Relaxed structures from a DFT study of CH2C(CH2)N adsorbed on Si-terminated NiSi2(111)

They can include metastable forms and reference structures, such as a clean host or a free molecule. Learned potentials proposed many of the starting structures, and made any amorphous part.

A slab (C3H4NNi36Si72), relaxed in rev-vdW-DF2 with the first 54 atoms held:
116
Lattice="11.5344 0 0 -5.7672 9.9891 0 0 0 27.5" pbc="T T F"
Si 0 2.22 6
Si 3.845 2.22 6
Si 7.69 2.22 6
Si -1.922 5.55 6
Si 1.922 5.55 6
Si 5.767 5.55 6
Si -3.845 8.879 6
Si 0 8.879 6
Si 3.845 8.879 6
Ni 1.922 1.11 6.785
Ni 5.767 1.11 6.785
Ni 9.612 1.11 6.785
Ni 0 4.44 6.785
Ni 3.845 4.44 6.785
Ni 7.69 4.44 6.785
Ni -1.922 7.769 6.785
Ni 1.922 7.769 6.785
Ni 5.767 7.769 6.785
Si 0 0 7.57
Si 3.845 0 7.57
Si 7.69 0 7.57
Si -1.922 3.33 7.57
Si 1.922 3.33 7.57
Si 5.767 3.33 7.57
Si -3.845 6.659 7.57
Si 0 6.659 7.57
Si 3.845 6.659 7.57
Si 1.922 1.11 9.139
Si 5.767 1.11 9.139
Si 9.612 1.11 9.139
Si 0 4.44 9.139
Si 3.845 4.44 9.139
Si 7.69 4.44 9.139
Si -1.922 7.769 9.139
Si 1.922 7.769 9.139
Si 5.767 7.769 9.139
Ni 0 0 9.924
Ni 3.845 0 9.924
Ni 7.69 0 9.924
Ni -1.922 3.33 9.924
Ni 1.922 3.33 9.924
Ni 5.767 3.33 9.924
Ni -3.845 6.659 9.924
Ni 0 6.659 9.924
Ni 3.845 6.659 9.924
Si 0 2.22 10.709
Si 3.845 2.22 10.709
Si 7.69 2.22 10.709
Si -1.922 5.55 10.709
Si 1.922 5.55 10.709
Si 5.767 5.55 10.709
Si -3.845 8.879 10.709
Si 0 8.879 10.709
Si 3.845 8.879 10.709
Si -1.891 3.317 12.281
Si 1.964 3.306 12.278
Si 5.786 3.308 12.273
Si -3.812 6.64 12.284
Si 0.027 6.639 12.281
Si 3.877 6.634 12.277
Si -5.729 9.974 12.277
Si -1.894 9.984 12.273
Si 1.947 9.975 12.278
Ni 7.705 2.205 13.041
Ni 5.794 5.517 13.049
Ni -3.803 8.873 13.049
Ni 0.021 8.873 13.041
Ni 0.046 2.198 13.05
Ni 3.882 2.198 13.112
Ni -1.89 5.531 13.069
Ni 1.964 5.521 13.05
Ni 3.881 8.858 13.052
Si 9.64 1.103 13.791
Si 1.942 7.749 13.791
Si 5.813 7.743 13.788
Si 1.954 1.087 13.9
Si 5.813 1.083 13.911
Si 0.041 4.416 13.858
Si 3.88 4.424 13.9
Si 7.718 4.417 13.861
Si -1.888 7.756 13.861
Si 7.733 2.209 15.443
Si 0.032 8.847 15.443
Si 3.891 8.853 15.445
Si 0.067 2.196 15.458
Si 3.908 2.183 15.509
Si -1.869 5.519 15.464
Si 1.977 5.504 15.458
Si 5.822 5.508 15.451
Si -3.781 8.853 15.451
Ni 9.664 1.113 16.035
Ni 1.946 7.724 16.036
Ni 5.845 7.724 16.036
Ni 1.965 1.068 16.22
Ni 5.85 1.062 16.24
Ni 0.058 4.407 16.164
Ni 3.903 4.424 16.22
Ni 7.739 4.415 16.166
Ni -1.876 7.74 16.166
Si -1.874 3.283 16.894
Si 1.97 3.303 16.914
Si 5.834 3.302 16.935
Si -3.822 6.647 16.89
Si 0.065 6.641 16.895
Si 3.902 6.724 16.938
Si -1.864 9.946 16.935
Si 5.74 9.908 16.937
Si 2.026 9.931 16.993
N 2.741 9.517 18.479
C 3.846 8.879 18.742
C 3.861 7.383 18.808
C 5.15 9.614 18.806
H 10.786 0.624 19.241
H 2.929 6.997 19.242
H 4.738 6.97 19.327
H 5.945 9.061 19.326

A slab (C3H4NNi36Si72), relaxed in rev-vdW-DF2 with the first 54 atoms held:
116
Lattice="11.5344 0 0 -5.7672 9.9891 0 0 0 27.5" pbc="T T F"
Si 0 2.22 6
Si 3.845 2.22 6
Si 7.69 2.22 6
Si -1.922 5.55 6
Si 1.922 5.55 6
Si 5.767 5.55 6
Si -3.845 8.879 6
Si 0 8.879 6
Si 3.845 8.879 6
Ni 1.922 1.11 6.785
Ni 5.767 1.11 6.785
Ni 9.612 1.11 6.785
Ni 0 4.44 6.785
Ni 3.845 4.44 6.785
Ni 7.69 4.44 6.785
Ni -1.922 7.769 6.785
Ni 1.922 7.769 6.785
Ni 5.767 7.769 6.785
Si 0 0 7.57
Si 3.845 0 7.57
Si 7.69 0 7.57
Si -1.922 3.33 7.57
Si 1.922 3.33 7.57
Si 5.767 3.33 7.57
Si -3.845 6.659 7.57
Si 0 6.659 7.57
Si 3.845 6.659 7.57
Si 1.922 1.11 9.139
Si 5.767 1.11 9.139
Si 9.612 1.11 9.139
Si 0 4.44 9.139
Si 3.845 4.44 9.139
Si 7.69 4.44 9.139
Si -1.922 7.769 9.139
Si 1.922 7.769 9.139
Si 5.767 7.769 9.139
Ni 0 0 9.924
Ni 3.845 0 9.924
Ni 7.69 0 9.924
Ni -1.922 3.33 9.924
Ni 1.922 3.33 9.924
Ni 5.767 3.33 9.924
Ni -3.845 6.659 9.924
Ni 0 6.659 9.924
Ni 3.845 6.659 9.924
Si 0 2.22 10.709
Si 3.845 2.22 10.709
Si 7.69 2.22 10.709
Si -1.922 5.55 10.709
Si 1.922 5.55 10.709
Si 5.767 5.55 10.709
Si -3.845 8.879 10.709
Si 0 8.879 10.709
Si 3.845 8.879 10.709
Si -1.88 3.319 12.276
Si 1.945 3.321 12.267
Si 5.801 3.324 12.279
Si -3.812 6.639 12.28
Si 0.034 6.631 12.27
Si 3.88 6.644 12.282
Si -5.738 9.972 12.28
Si -1.904 9.964 12.28
Si 1.965 9.967 12.28
Ni 3.853 2.218 13.038
Ni 0.035 8.832 13.043
Ni 0.042 2.206 13.067
Ni 7.746 2.214 13.059
Ni -1.879 5.535 13.069
Ni 1.958 5.531 13.066
Ni 5.802 5.527 13.067
Ni -3.817 8.857 13.053
Ni 3.876 8.862 13.067
Si 5.792 1.088 13.647
Si 1.96 1.082 13.866
Si 9.664 1.089 13.861
Si 0.041 4.422 13.867
Si 3.881 4.425 13.863
Si 7.735 4.433 13.864
Si 1.963 7.746 13.864
Si 5.803 7.749 13.864
Si -1.892 7.754 13.87
Si 1.987 5.525 15.449
Si -3.81 8.838 15.45
Si 0.067 2.189 15.455
Si 3.897 2.194 15.455
Si 7.776 2.207 15.475
Si -1.863 5.531 15.455
Si 5.83 5.532 15.472
Si 0.058 8.841 15.459
Si 3.913 8.849 15.472
Ni 5.836 1.086 15.827
Ni 1.989 1.061 16.172
Ni 9.687 1.082 16.167
Ni 0.068 4.415 16.178
Ni 3.91 4.417 16.165
Ni 7.759 4.425 16.17
Ni 1.989 7.742 16.167
Ni 5.822 7.739 16.176
Ni -1.877 7.757 16.175
Si 7.695 0.023 16.908
Si 5.845 3.23 16.907
Si -1.861 3.303 16.902
Si 2.001 3.292 16.896
Si -3.784 6.639 16.916
Si 3.897 6.628 16.908
Si 0.059 6.651 16.897
Si -5.701 9.962 16.916
Si 3.979 0.014 16.965
N 4.763 0.474 18.384
C 5.845 1.098 18.734
C 7.146 0.365 18.787
C 5.861 2.591 18.788
H 4.929 2.982 19.219
H 1.251 9.352 19.221
H 7.954 0.909 19.297
H 6.736 3.018 19.298

A slab (C3H4NNi36Si72), relaxed in rev-vdW-DF2 with the first 54 atoms held:
116
Lattice="11.5344 0 0 -5.7672 9.9891 0 0 0 27.5" pbc="T T F"
Si 0 2.22 6
Si 3.845 2.22 6
Si 7.69 2.22 6
Si -1.922 5.55 6
Si 1.922 5.55 6
Si 5.767 5.55 6
Si -3.845 8.879 6
Si 0 8.879 6
Si 3.845 8.879 6
Ni 1.922 1.11 6.785
Ni 5.767 1.11 6.785
Ni 9.612 1.11 6.785
Ni 0 4.44 6.785
Ni 3.845 4.44 6.785
Ni 7.69 4.44 6.785
Ni -1.922 7.769 6.785
Ni 1.922 7.769 6.785
Ni 5.767 7.769 6.785
Si 0 0 7.57
Si 3.845 0 7.57
Si 7.69 0 7.57
Si -1.922 3.33 7.57
Si 1.922 3.33 7.57
Si 5.767 3.33 7.57
Si -3.845 6.659 7.57
Si 0 6.659 7.57
Si 3.845 6.659 7.57
Si 1.922 1.11 9.139
Si 5.767 1.11 9.139
Si 9.612 1.11 9.139
Si 0 4.44 9.139
Si 3.845 4.44 9.139
Si 7.69 4.44 9.139
Si -1.922 7.769 9.139
Si 1.922 7.769 9.139
Si 5.767 7.769 9.139
Ni 0 0 9.924
Ni 3.845 0 9.924
Ni 7.69 0 9.924
Ni -1.922 3.33 9.924
Ni 1.922 3.33 9.924
Ni 5.767 3.33 9.924
Ni -3.845 6.659 9.924
Ni 0 6.659 9.924
Ni 3.845 6.659 9.924
Si 0 2.22 10.709
Si 3.845 2.22 10.709
Si 7.69 2.22 10.709
Si -1.922 5.55 10.709
Si 1.922 5.55 10.709
Si 5.767 5.55 10.709
Si -3.845 8.879 10.709
Si 0 8.879 10.709
Si 3.845 8.879 10.709
Si -1.879 3.305 12.273
Si 1.943 3.306 12.278
Si 5.797 3.317 12.281
Si -3.818 6.639 12.284
Si 0.029 6.634 12.277
Si 3.88 6.64 12.281
Si -5.736 9.983 12.272
Si -1.901 9.974 12.276
Si 1.957 9.975 12.279
Ni 3.865 2.199 13.049
Ni 7.739 2.205 13.041
Ni -1.883 5.515 13.048
Ni 1.947 5.521 13.05
Ni -3.823 8.872 13.047
Ni 3.887 8.875 13.04
Ni 0.033 2.197 13.112
Ni 5.798 5.53 13.069
Ni 0.026 8.858 13.052
Si 5.807 1.104 13.791
Si -1.902 7.742 13.789
Si 1.969 7.75 13.79
Si 1.964 1.086 13.901
Si 9.636 1.084 13.91
Si 0.035 4.424 13.9
Si 3.872 4.415 13.857
Si 7.729 4.417 13.863
Si 5.8 7.756 13.861
Si 7.751 2.208 15.444
Si 3.919 8.846 15.443
Si 0.061 8.854 15.445
Si 0.04 2.183 15.508
Si 3.883 2.198 15.458
Si -1.869 5.508 15.454
Si 1.976 5.503 15.456
Si 5.823 5.52 15.465
Si -3.802 8.855 15.452
Ni 5.821 1.114 16.034
Ni -1.894 7.726 16.035
Ni 2.004 7.723 16.033
Ni 1.986 1.07 16.219
Ni 9.635 1.061 16.241
Ni 0.051 4.423 16.22
Ni 3.896 4.407 16.162
Ni 7.749 4.415 16.167
Ni 5.828 7.74 16.166
Si -1.885 3.302 16.933
Si 1.98 3.303 16.914
Si 5.82 3.284 16.894
Si -3.765 6.648 16.893
Si 3.882 6.639 16.892
Si 0.049 6.724 16.936
Si -5.721 9.946 16.934
Si -1.79 9.909 16.937
Si 1.921 9.929 16.991
N 1.207 9.508 18.476
C 0.098 8.876 18.741
C 0.077 7.381 18.807
C -1.202 9.615 18.807
H 4.698 0.626 19.239
H 1.006 6.992 19.245
H -0.804 6.97 19.321
H -1.999 9.065 19.327
